Relaxed surfaces of Li5Cu3Ni8Bi8 (R-3m)

Miller indices refer to the conventional cell with roughly a = 8.5 Å, c = 41.0 Å. A slab's termination, or an adsorbate's site, needn't be the most stable one. Unless it was free, the lattice is the bulk crystal's, which may come from another functional.

A (0001) slab (16 Bi, 6 Cu, 10 Li and 16 Ni atoms), relaxed in RPBE:
48
Lattice="8.6008 0 0 -4.3004 7.4485 0 0 0 26.4038" pbc="T T F"
Ni 0 0 7.424
Bi 2.224 1.284 7.489
Bi 6.377 1.284 7.489
Bi 4.3 4.881 7.489
Bi 0 4.966 7.484
Ni 0 2.345 8.71
Ni -2.27 6.276 8.71
Ni 2.27 6.276 8.71
Cu 4.3 2.483 8.855
Li -2.141 3.729 9.421
Li 2.141 3.729 9.421
Li 0 7.438 9.421
Cu 0 0 9.77
Cu 0 4.966 10.098
Ni 2.124 1.227 10.259
Ni 6.476 1.227 10.259
Ni 4.3 4.996 10.259
Bi 0 2.523 11.413
Bi -2.115 6.187 11.413
Bi 2.115 6.187 11.413
Bi 4.3 2.483 11.508
Ni 0 0 12.228
Li 2.15 1.241 13.202
Li 6.451 1.241 13.202
Li 0 4.966 13.202
Li 4.3 4.966 13.202
Ni 4.3 2.483 14.176
Bi 0 0 14.896
Bi -2.115 3.744 14.99
Bi 2.115 3.744 14.99
Bi 0 7.408 14.99
Ni 2.176 1.256 16.145
Ni 6.425 1.256 16.145
Ni 4.3 4.936 16.145
Cu 0 4.966 16.306
Cu 4.3 2.483 16.634
Li 0 2.493 16.983
Li -2.141 6.202 16.983
Li 2.141 6.202 16.983
Cu 0 0 17.549
Ni 4.3 0.138 17.694
Ni 2.27 3.655 17.694
Ni 6.331 3.655 17.694
Bi 2.076 1.199 18.915
Bi 6.524 1.199 18.915
Bi 0 4.966 18.92
Bi 4.3 5.051 18.915
Ni 4.3 2.483 18.98

A (0001) slab with H added as an adsorbate (16 Bi, 6 Cu, 1 H, 10 Li and 16 Ni atoms), relaxed in RPBE with the first 31 atoms held:
49
Lattice="8.6008 0 0 -4.3004 7.4485 0 0 0 26.4038" pbc="T T F"
Ni 0 0 6.174
Bi 2.224 1.284 6.239
Bi 6.377 1.284 6.239
Bi 4.3 4.881 6.239
Bi 0 4.966 6.234
Ni 0 2.345 7.46
Ni -2.27 6.276 7.46
Ni 2.27 6.276 7.46
Cu 4.3 2.483 7.605
Li -2.141 3.729 8.171
Li 2.141 3.729 8.171
Li 0 7.438 8.171
Cu 0 0 8.52
Cu 0 4.966 8.848
Ni 2.124 1.227 9.009
Ni 6.476 1.227 9.009
Ni 4.3 4.996 9.009
Bi 0 2.523 10.163
Bi -2.115 6.187 10.163
Bi 2.115 6.187 10.163
Bi 4.3 2.483 10.258
Ni 0 0 10.978
Li 2.15 1.241 11.952
Li 6.451 1.241 11.952
Li 0 4.966 11.952
Li 4.3 4.966 11.952
Ni 4.3 2.483 12.926
Bi 0 0 13.646
Bi -2.115 3.744 13.74
Bi 2.115 3.744 13.74
Bi 0 7.408 13.74
Ni 4.3 4.942 14.942
Ni 2.186 1.236 14.953
Ni 6.415 1.236 14.953
Cu 0 5.009 15.104
Cu 4.301 2.477 15.357
Li 0 2.483 15.593
Li -2.119 6.188 15.847
Li 2.119 6.188 15.847
Cu 4.3 7.364 16.272
Ni 2.289 3.628 16.431
Ni 6.312 3.628 16.431
Ni 4.3 0.134 16.482
Bi 1.86 1.344 17.73
Bi 6.74 1.344 17.73
Ni 4.3 2.309 17.68
Bi 0 4.779 17.715
Bi 4.301 4.954 17.726
H 4.3 0.707 18.021

A (0001) slab with H added as an adsorbate (16 Bi, 6 Cu, 1 H, 10 Li and 16 Ni atoms), relaxed in RPBE with the first 31 atoms held:
49
Lattice="8.6008 0 0 -4.3004 7.4485 0 0 0 26.4038" pbc="T T F"
Ni 0 0 6.174
Bi 2.224 1.284 6.239
Bi 6.377 1.284 6.239
Bi 4.3 4.881 6.239
Bi 0 4.966 6.234
Ni 0 2.345 7.46
Ni -2.27 6.276 7.46
Ni 2.27 6.276 7.46
Cu 4.3 2.483 7.605
Li -2.141 3.729 8.171
Li 2.141 3.729 8.171
Li 0 7.438 8.171
Cu 0 0 8.52
Cu 0 4.966 8.848
Ni 2.124 1.227 9.009
Ni 6.476 1.227 9.009
Ni 4.3 4.996 9.009
Bi 0 2.523 10.163
Bi -2.115 6.187 10.163
Bi 2.115 6.187 10.163
Bi 4.3 2.483 10.258
Ni 0 0 10.978
Li 2.15 1.241 11.952
Li 6.451 1.241 11.952
Li 0 4.966 11.952
Li 4.3 4.966 11.952
Ni 4.3 2.483 12.926
Bi 0 0 13.646
Bi -2.115 3.744 13.74
Bi 2.115 3.744 13.74
Bi 0 7.408 13.74
Ni 2.201 1.271 14.9
Ni 6.4 1.27 14.901
Ni 4.301 4.907 14.9
Cu 0 4.966 15.037
Cu 4.301 2.483 15.454
Li 0 2.497 15.709
Li -2.138 6.2 15.708
Li 2.138 6.2 15.709
Cu -0.001 0 16.273
Ni 4.3 0.135 16.432
Ni 2.267 3.657 16.433
Ni 6.334 3.657 16.432
Bi 2.08 1.201 17.652
Bi 6.518 1.203 17.654
Bi 0 4.966 17.654
Bi 4.3 5.047 17.652
Ni 4.299 2.484 17.852
H 4.306 2.48 19.342

A (0001) slab with H added as an adsorbate (16 Bi, 6 Cu, 1 H, 10 Li and 16 Ni atoms), relaxed in RPBE with the first 31 atoms held:
49
Lattice="8.6008 0 0 -4.3004 7.4485 0 0 0 26.4038" pbc="T T F"
Ni 0 0 6.174
Bi 2.224 1.284 6.239
Bi 6.377 1.284 6.239
Bi 4.3 4.881 6.239
Bi 0 4.966 6.234
Ni 0 2.345 7.46
Ni -2.27 6.276 7.46
Ni 2.27 6.276 7.46
Cu 4.3 2.483 7.605
Li -2.141 3.729 8.171
Li 2.141 3.729 8.171
Li 0 7.438 8.171
Cu 0 0 8.52
Cu 0 4.966 8.848
Ni 2.124 1.227 9.009
Ni 6.476 1.227 9.009
Ni 4.3 4.996 9.009
Bi 0 2.523 10.163
Bi -2.115 6.187 10.163
Bi 2.115 6.187 10.163
Bi 4.3 2.483 10.258
Ni 0 0 10.978
Li 2.15 1.241 11.952
Li 6.451 1.241 11.952
Li 0 4.966 11.952
Li 4.3 4.966 11.952
Ni 4.3 2.483 12.926
Bi 0 0 13.646
Bi -2.115 3.744 13.74
Bi 2.115 3.744 13.74
Bi 0 7.408 13.74
Ni 2.168 1.253 14.925
Ni 6.422 1.274 14.937
Ni 4.315 4.924 14.937
Cu -0.025 4.952 15.133
Cu 4.289 2.476 15.367
Li 2.155 6.21 15.594
Li -0.025 2.492 15.785
Li -2.156 6.184 15.784
Cu 4.279 7.438 16.303
Ni 4.281 0.13 16.428
Ni 2.254 3.644 16.427
Ni 6.277 3.624 16.494
Bi 6.47 1.101 17.71
Bi 2.051 1.186 17.688
Ni 4.267 2.464 17.69
Bi 4.189 5.054 17.709
H -1.645 3.995 17.821
Bi 0.273 5.122 17.751
